Relaxed surfaces of CuGaMn2 (I4/mmm)

Miller indices refer to the conventional cell with roughly a = 4.0 Å, c = 6.7 Å. A slab's termination, or an adsorbate's site, needn't be the most stable one. Unless it was free, the lattice is the bulk crystal's, which may come from another functional.

A (112) slab (5 Cu, 5 Ga and 10 Mn atoms), relaxed in r2SCAN:
20
Lattice="4.404 0 0 0 5.7096 0 0 0 22.9751" pbc="T T F"
Ga 1.803 0 6.97
Mn 4.023 1.422 7.113
Mn 4.023 4.288 7.114
Cu 1.817 2.855 7.211
Cu 0.217 0 9.282
Mn 2.407 1.406 9.294
Ga 0.211 2.855 9.294
Mn 2.407 4.304 9.294
Ga 2.553 0 11.488
Mn 0.351 1.422 11.488
Cu 2.553 2.855 11.488
Mn 0.351 4.287 11.488
Cu 0.486 0 13.693
Mn 2.699 1.406 13.681
Ga 0.491 2.855 13.681
Mn 2.699 4.304 13.681
Cu 3.29 2.855 15.764
Mn 1.084 1.422 15.862
Mn 1.084 4.288 15.861
Ga 3.303 0 16.005

A (100) slab (6 Cu, 6 Ga and 12 Mn atoms), relaxed in r2SCAN:
24
Lattice="4.0373 0 0 0 6.7067 0 0 0 24.3733" pbc="T T F"
Ga 0 3.354 7.006
Mn 2.019 1.675 7.066
Mn 2.019 5.032 7.066
Cu 0 -0.001 7.336
Ga 2.019 0 9.149
Cu 2.019 3.354 9.073
Mn 0 1.734 9.177
Mn 0 4.972 9.178
Mn 2.019 1.709 11.145
Mn 2.019 4.998 11.145
Cu 0 0 11.175
Ga 0 3.353 11.245
Ga 2.019 0 13.128
Mn 0 1.644 13.228
Cu 2.019 3.353 13.198
Mn 0 5.062 13.228
Mn 2.019 1.619 15.196
Ga 0 3.353 15.224
Mn 2.019 5.088 15.196
Cu 0 0 15.301
Cu 2.019 3.353 17.037
Mn 0 1.678 17.308
Mn 0 5.029 17.307
Ga 2.019 0 17.367

A (001) slab (4 Cu, 4 Ga and 8 Mn atoms), relaxed in r2SCAN with the first 8 atoms held:
16
Lattice="4.0373 0 0 0 4.0373 0 0 0 26.0167" pbc="T T F"
Mn 2.019 0 10.493
Mn 0 2.019 10.493
Cu 0 0 12.17
Ga 2.019 2.019 12.17
Mn 2.019 0 13.847
Mn 0 2.019 13.847
Ga 0 0 15.523
Cu 2.019 2.019 15.523
Mn 2.019 0 7.059
Mn 0 2.019 7.06
Cu 2.019 2.019 8.749
Ga 0 0 8.804
Mn 2.019 0 17.191
Mn 0 2.019 17.191
Cu 0 0 18.8
Ga 2.019 2.019 18.875

A (101) slab (8 Cu, 8 Ga and 16 Mn atoms), relaxed in r2SCAN:
32
Lattice="4.0373 0 0 0 7.8282 0 0 0 28.1158" pbc="T T F"
Cu 0 7.805 7.459
Mn 2.019 1.51 8.016
Mn 0 5.275 8.08
Ga 2.019 6.808 8.607
Ga 0 2.827 8.826
Mn 2.019 4.338 9.614
Mn 0 0.395 9.848
Cu 2.019 1.905 10.576
Cu 0 5.718 10.664
Mn 2.019 7.212 11.372
Mn 0 3.256 11.474
Ga 2.019 4.731 12.261
Ga 0 0.774 12.401
Mn 2.019 2.254 13.159
Mn 0 6.121 13.236
Cu 2.019 7.6 14.018
Cu 0 3.642 14.098
Mn 2.019 5.12 14.88
Mn 0 1.16 14.957
Ga 2.019 2.64 15.715
Ga 0 6.511 15.854
Mn 2.019 0.157 16.642
Mn 0 4.029 16.743
Cu 0 1.508 17.54
Cu 2.019 5.524 17.452
Mn 2.019 3.018 18.268
Mn 0 6.903 18.502
Ga 2.019 0.586 19.29
Ga 0 4.434 19.509
Mn 2.019 5.966 20.035
Mn 0 1.904 20.1
Cu 2.019 3.437 20.657
